Relaxed structures: I-42d AgInS2(101) on F-43m CdSe(110)

2 cells of AgInS2(101) on 3 of CdSe(110), with [010] along [001]; the film is strained by +4.0% and +2.3% in the plane and −4.1% along its normal. The learned potential PET-MAD placed the film on the substrate, for up to three pairs of terminations. DFT then relaxed up to 6 Å on each side of the interface, with the rest of the substrate held and the rest of the film rigid, and the same atoms of each slab alone.

The interface (20 Ag, 33 Cd, 20 In, 40 S and 33 Se atoms), relaxed in r2SCAN+rVV10:
146
Lattice="0 6.1109 0 -12.9632 0 0 0 0 60.48" pbc="T T F"
Se -10.797 1.693 6.654
Se -6.476 1.693 6.654
Se -2.155 1.693 6.654
Cd -12.958 0.479 7.386
Cd -8.637 0.479 7.386
Cd -4.316 0.479 7.386
Cd -10.798 3.071 8.878
Cd -6.477 3.071 8.878
Cd -2.156 3.071 8.878
Se -12.96 4.598 9.048
Se -8.639 4.598 9.048
Se -4.318 4.598 9.048
Se -10.798 1.574 11.115
Se -6.477 1.574 11.115
Se -2.156 1.574 11.115
Cd -12.958 0.041 11.204
Cd -8.637 0.041 11.204
Cd -4.316 0.041 11.204
Cd -10.803 3.055 13.31
Cd -6.482 3.055 13.31
Cd -2.16 3.055 13.31
Se -8.642 4.583 13.31
Se -4.321 4.583 13.31
Se 0 4.583 13.31
Cd -8.642 0 15.471
Cd -4.321 0 15.471
Cd 0 0 15.471
Se -10.803 1.528 15.471
Se -6.482 1.528 15.471
Se -2.16 1.528 15.471
Cd -10.803 3.055 17.631
Cd -6.482 3.055 17.631
Cd -2.16 3.055 17.631
Se -8.642 4.583 17.631
Se -4.321 4.583 17.631
Se 0 4.583 17.631
Cd -8.642 0 19.792
Cd -4.321 0 19.792
Cd 0 0 19.792
Se -10.803 1.528 19.792
Se -6.482 1.528 19.792
Se -2.16 1.528 19.792
Cd -10.803 3.055 21.952
Cd -6.482 3.055 21.952
Cd -2.16 3.055 21.952
Se -8.642 4.583 21.952
Se -4.321 4.583 21.952
Se 0 4.583 21.952
Cd -4.338 0.098 24.041
Cd -8.625 0.008 24.093
Se -10.803 1.54 24.146
Se -2.118 1.515 24.083
Se -6.515 1.573 24.14
Cd -12.957 6.082 24.125
Se -4.249 4.363 25.925
Cd -10.846 3.224 26.183
Se -8.63 4.656 26.306
Cd -2.089 2.874 26.358
Cd -6.476 3.07 26.383
Se -0.061 4.67 26.359
Cd -3.944 5.717 28.083
Se -6.241 1.122 28.202
Cd -8.76 0.312 28.297
Cd -0.026 0.269 28.409
Se -10.928 2.011 28.549
Se -2.258 1.512 28.559
S -4.126 3.908 29.944
S -9.278 5.303 30.448
In -5.341 1.814 30.598
In -11.239 3.803 30.561
S -0.244 5.365 30.818
S -7.339 2.8 31.542
In -2.557 4.637 31.659
In -9.023 1.105 32.039
S -4.237 0.319 32.316
S -11.013 2.491 32.601
Ag -0.235 1.086 32.702
Ag -6.067 4.737 32.906
S -1.778 3.085 33.464
S -8.241 5.776 33.86
Ag -10.332 4.362 34.274
Ag -3.582 1.577 34.504
S -5.718 2.922 34.849
S -12.246 5.955 34.821
In -7.562 1.356 35.505
In -1.081 4.412 35.505
S -9.542 2.743 36.106
S -3.06 5.799 36.106
In -11.527 1.357 36.695
In -5.046 4.413 36.695
S -0.465 2.842 37.329
S -6.946 5.898 37.329
Ag -2.508 1.424 37.925
Ag -8.99 4.479 37.925
S -4.468 2.932 38.599
S -10.95 5.988 38.599
Ag -6.416 1.41 39.274
Ag -12.898 4.465 39.274
S -8.453 2.847 39.864
S -1.972 5.902 39.864
In -10.35 1.356 40.5
In -3.868 4.412 40.5
S -12.329 2.743 41.1
S -5.848 5.799 41.1
In -1.352 1.357 41.689
In -7.833 4.413 41.689
S -3.252 2.842 42.324
S -9.734 5.898 42.324
Ag -5.296 1.424 42.92
Ag -11.778 4.479 42.92
S -7.256 2.932 43.594
S -0.774 5.988 43.594
Ag -9.204 1.41 44.269
Ag -2.722 4.465 44.269
S -11.241 2.847 44.859
S -4.76 5.902 44.859
In -0.174 1.356 45.495
In -6.656 4.412 45.495
S -2.154 2.743 46.095
S -8.635 5.799 46.095
In -4.139 1.357 46.684
In -10.621 4.413 46.684
S -6.04 2.842 47.318
S -12.522 5.898 47.318
Ag -8.084 1.424 47.914
Ag -1.602 4.479 47.914
S -10.043 2.932 48.589
S -3.562 5.988 48.589
Ag -11.992 1.41 49.264
Ag -5.51 4.465 49.264
S -1.015 2.875 49.847
S -7.497 5.93 49.847
In -2.866 1.341 50.462
In -9.348 4.397 50.462
S -4.869 2.699 51.054
S -11.351 5.755 51.054
In -6.808 1.264 51.785
In -0.327 4.319 51.785
S -8.829 2.72 52.259
S -2.348 5.775 52.259
Ag -11.248 1.664 52.468
Ag -4.766 4.72 52.468
Ag -1.096 1.417 53.256
Ag -7.577 4.473 53.256
S -6.145 0.143 53.835
S -12.627 3.199 53.835

The strained slab of I-42d AgInS2(101) alone (20 Ag, 20 In and 40 S atoms), relaxed in r2SCAN+rVV10:
80
Lattice="0 6.1109 0 -12.9632 0 0 0 0 38.4" pbc="T T F"
S -3.044 2.764 7.271
S -9.527 5.821 7.272
S -6.976 2.766 8.203
S -0.497 5.819 8.198
In -4.807 1.718 8.482
In -11.29 4.772 8.482
In -8.846 1.342 8.941
In -2.365 4.397 8.941
S -10.845 2.712 9.714
S -4.365 5.766 9.712
Ag -0.021 1.267 10.14
Ag -6.505 4.321 10.15
S -1.753 2.968 10.913
S -8.235 6.024 10.913
Ag -3.664 1.382 11.517
Ag -10.148 4.44 11.521
S -5.683 2.856 12.154
S -12.167 5.913 12.153
In -7.555 1.359 12.8
In -1.074 4.414 12.8
S -9.535 2.746 13.4
S -3.053 5.801 13.4
In -11.52 1.36 13.989
In -5.039 4.415 13.989
S -0.458 2.845 14.623
S -6.939 5.9 14.623
Ag -2.501 1.426 15.219
Ag -8.983 4.482 15.219
S -4.461 2.935 15.893
S -10.943 5.99 15.893
Ag -6.409 1.413 16.569
Ag -12.891 4.468 16.569
S -8.447 2.85 17.158
S -1.965 5.905 17.158
In -10.343 1.359 17.794
In -3.861 4.414 17.794
S -12.322 2.746 18.394
S -5.841 5.801 18.394
In -1.345 1.36 18.983
In -7.826 4.415 18.983
S -3.246 2.845 19.618
S -9.727 5.9 19.618
Ag -5.289 1.426 20.214
Ag -11.771 4.482 20.214
S -7.249 2.935 20.888
S -0.767 5.99 20.888
Ag -9.197 1.413 21.563
Ag -2.715 4.468 21.563
S -11.234 2.85 22.153
S -4.753 5.905 22.153
In -0.168 1.359 22.789
In -6.649 4.414 22.789
S -2.147 2.746 23.389
S -8.629 5.801 23.389
In -4.133 1.36 23.978
In -10.614 4.415 23.978
S -6.033 2.845 24.612
S -12.515 5.9 24.612
Ag -8.077 1.426 25.208
Ag -1.595 4.482 25.208
S -10.037 2.935 25.883
S -3.555 5.99 25.883
Ag -11.985 1.413 26.558
Ag -5.503 4.468 26.558
S -1.008 2.877 27.141
S -7.49 5.933 27.141
In -2.859 1.344 27.756
In -9.341 4.399 27.756
S -4.862 2.702 28.348
S -11.344 5.758 28.348
In -6.801 1.266 29.079
In -0.32 4.322 29.079
S -8.822 2.722 29.553
S -2.341 5.777 29.553
Ag -11.241 1.667 29.762
Ag -4.759 4.722 29.762
Ag -1.089 1.42 30.55
Ag -7.571 4.476 30.55
S -6.138 0.146 31.129
S -12.62 3.201 31.129

The interface (20 Ag, 33 Cd, 20 In, 40 S and 33 Se atoms), relaxed in r2SCAN+rVV10:
146
Lattice="0 6.1109 0 -12.9632 0 0 0 0 61.44" pbc="T T F"
Se -10.797 1.693 6.965
Se -6.476 1.693 6.965
Se -2.155 1.693 6.965
Cd -12.958 0.479 7.697
Cd -8.637 0.479 7.697
Cd -4.316 0.479 7.697
Cd -10.798 3.071 9.19
Cd -6.477 3.071 9.19
Cd -2.156 3.071 9.19
Se -12.96 4.598 9.36
Se -8.639 4.598 9.36
Se -4.318 4.598 9.36
Se -10.798 1.574 11.427
Se -6.477 1.574 11.427
Se -2.156 1.574 11.427
Cd -12.958 0.041 11.516
Cd -8.637 0.041 11.516
Cd -4.316 0.041 11.516
Cd -10.803 3.055 13.622
Cd -6.482 3.055 13.622
Cd -2.16 3.055 13.622
Se -8.642 4.583 13.622
Se -4.321 4.583 13.622
Se 0 4.583 13.622
Cd -8.642 0 15.782
Cd -4.321 0 15.782
Cd 0 0 15.782
Se -10.803 1.528 15.782
Se -6.482 1.528 15.782
Se -2.16 1.528 15.782
Cd -10.803 3.055 17.943
Cd -6.482 3.055 17.943
Cd -2.16 3.055 17.943
Se -8.642 4.583 17.943
Se -4.321 4.583 17.943
Se 0 4.583 17.943
Cd -8.642 0 20.104
Cd -4.321 0 20.104
Cd 0 0 20.104
Se -10.803 1.528 20.104
Se -6.482 1.528 20.104
Se -2.16 1.528 20.104
Cd -10.803 3.055 22.264
Cd -6.482 3.055 22.264
Cd -2.16 3.055 22.264
Se -8.642 4.583 22.264
Se -4.321 4.583 22.264
Se 0 4.583 22.264
Cd -4.237 0.035 24.375
Se -10.804 1.546 24.426
Se -6.487 1.459 24.353
Cd -12.954 6.103 24.441
Cd -8.701 6.083 24.45
Se -2.121 1.568 24.46
Cd -6.559 3.252 26.254
Se -12.935 4.469 26.535
Se -4.258 4.538 26.485
Cd -10.75 2.985 26.666
Se -8.683 4.707 26.716
Cd -2.094 2.946 26.76
Cd -4.445 0.353 28.19
Se -6.394 1.99 28.536
Se -10.859 1.338 28.71
Cd -8.46 0.35 28.795
Se -2.148 1.301 28.827
Cd -0.022 5.786 28.806
Ag -6.135 3.827 30.302
S -0.773 4.05 30.622
Ag -12.214 2.188 30.78
S -7.331 5.849 31.033
Ag -2.403 1.998 31.376
S -4.66 3.005 32.216
Ag -9.369 5.07 32.228
S -11.386 0.331 32.28
In -6.622 1.477 32.67
In -0.309 4.915 32.84
S -2.32 0.186 33.286
S -8.601 2.949 33.28
In -4.185 4.747 33.956
In -10.656 1.832 34.089
S -12.573 3.317 34.627
S -6.045 0.118 34.67
Ag -8.094 4.718 35.071
Ag -1.583 1.728 35.157
S -9.912 0.287 35.868
S -3.43 3.342 35.868
Ag -5.378 1.82 36.543
Ag -11.86 4.875 36.543
S -0.934 0.202 37.133
S -7.416 3.257 37.133
In -9.312 1.766 37.769
In -2.83 4.822 37.769
S -4.81 0.098 38.369
S -11.291 3.153 38.369
In -0.314 1.767 38.958
In -6.795 4.823 38.958
S -8.696 0.197 39.592
S -2.215 3.252 39.592
Ag -4.258 1.834 40.188
Ag -10.74 4.889 40.188
S -12.699 0.287 40.863
S -6.218 3.342 40.863
Ag -8.166 1.82 41.538
Ag -1.684 4.875 41.538
S -3.722 0.202 42.127
S -10.203 3.257 42.127
In -12.1 1.766 42.764
In -5.618 4.822 42.764
S -7.597 0.098 43.364
S -1.116 3.153 43.364
In -3.102 1.767 43.953
In -9.583 4.823 43.953
S -11.484 0.197 44.587
S -5.002 3.252 44.587
Ag -7.046 1.834 45.183
Ag -0.564 4.889 45.183
S -2.524 0.287 45.857
S -9.006 3.342 45.857
Ag -10.954 1.82 46.533
Ag -4.472 4.875 46.533
S -6.509 0.202 47.122
S -0.028 3.257 47.122
In -1.924 1.766 47.758
In -8.406 4.822 47.758
S -10.385 0.098 48.358
S -3.904 3.153 48.358
In -5.889 1.767 48.947
In -12.371 4.823 48.947
S -1.308 0.197 49.582
S -7.79 3.252 49.582
Ag -9.809 1.787 50.251
Ag -3.328 4.843 50.251
S -5.228 0.324 50.842
S -11.71 3.38 50.842
Ag -0.5 1.672 51.579
Ag -6.982 4.728 51.579
S -9.098 0.066 52.05
S -2.616 3.121 52.05
In -4.627 1.759 52.813
In -11.108 4.814 52.813
In -8.667 2.137 53.265
In -2.185 5.193 53.265
S -0.013 0.132 53.539
S -6.495 3.187 53.539
S -3.944 0.127 54.482
S -10.426 3.182 54.482

The strained slab of I-42d AgInS2(101) alone (20 Ag, 20 In and 40 S atoms), relaxed in r2SCAN+rVV10:
80
Lattice="0 6.1109 0 -12.9632 0 0 0 0 38.4" pbc="T T F"
S -7.351 0.52 7.277
S -0.87 3.576 7.277
Ag -12.421 1.773 7.824
Ag -5.94 4.827 7.823
Ag -2.265 2.049 8.623
Ag -8.747 5.104 8.623
S -11.158 0.051 8.856
S -4.676 3.106 8.856
In -6.682 1.635 9.329
In -0.2 4.691 9.329
S -2.157 0.019 10.012
S -8.639 3.075 10.012
In -10.642 1.73 10.648
In -4.16 4.786 10.648
S -6.007 0.206 11.28
S -12.489 3.262 11.28
Ag -1.539 1.758 11.783
Ag -8.02 4.813 11.783
S -9.906 0.286 12.52
S -3.424 3.341 12.52
Ag -5.372 1.819 13.195
Ag -11.854 4.874 13.195
S -0.928 0.2 13.785
S -7.41 3.256 13.785
In -9.306 1.765 14.421
In -2.824 4.82 14.421
S -4.804 0.097 15.021
S -11.286 3.152 15.021
In -0.308 1.766 15.61
In -6.79 4.822 15.61
S -8.69 0.196 16.244
S -2.209 3.251 16.244
Ag -4.252 1.832 16.84
Ag -10.734 4.888 16.84
S -12.694 0.286 17.515
S -6.212 3.341 17.515
Ag -8.16 1.819 18.19
Ag -1.679 4.874 18.19
S -3.716 0.2 18.779
S -10.197 3.256 18.779
In -12.094 1.765 19.416
In -5.612 4.82 19.416
S -7.592 0.097 20.016
S -1.11 3.152 20.016
In -3.096 1.766 20.605
In -9.577 4.822 20.605
S -11.478 0.196 21.239
S -4.996 3.251 21.239
Ag -7.04 1.832 21.835
Ag -0.558 4.888 21.835
S -2.518 0.286 22.509
S -9 3.341 22.509
Ag -10.948 1.819 23.185
Ag -4.466 4.874 23.185
S -6.503 0.2 23.774
S -0.022 3.256 23.774
In -1.918 1.765 24.41
In -8.4 4.82 24.41
S -10.379 0.097 25.01
S -3.898 3.152 25.01
In -5.883 1.766 25.599
In -12.365 4.822 25.599
S -1.302 0.196 26.234
S -7.784 3.251 26.234
Ag -9.803 1.786 26.902
Ag -3.322 4.841 26.902
S -5.223 0.323 27.494
S -11.704 3.378 27.494
Ag -0.494 1.671 28.231
Ag -6.976 4.727 28.231
S -9.092 0.065 28.701
S -2.611 3.12 28.701
In -4.621 1.758 29.465
In -11.102 4.813 29.465
In -8.661 2.136 29.917
In -2.179 5.192 29.917
S -0.007 0.13 30.191
S -6.489 3.186 30.191
S -3.938 0.125 31.134
S -10.42 3.181 31.134
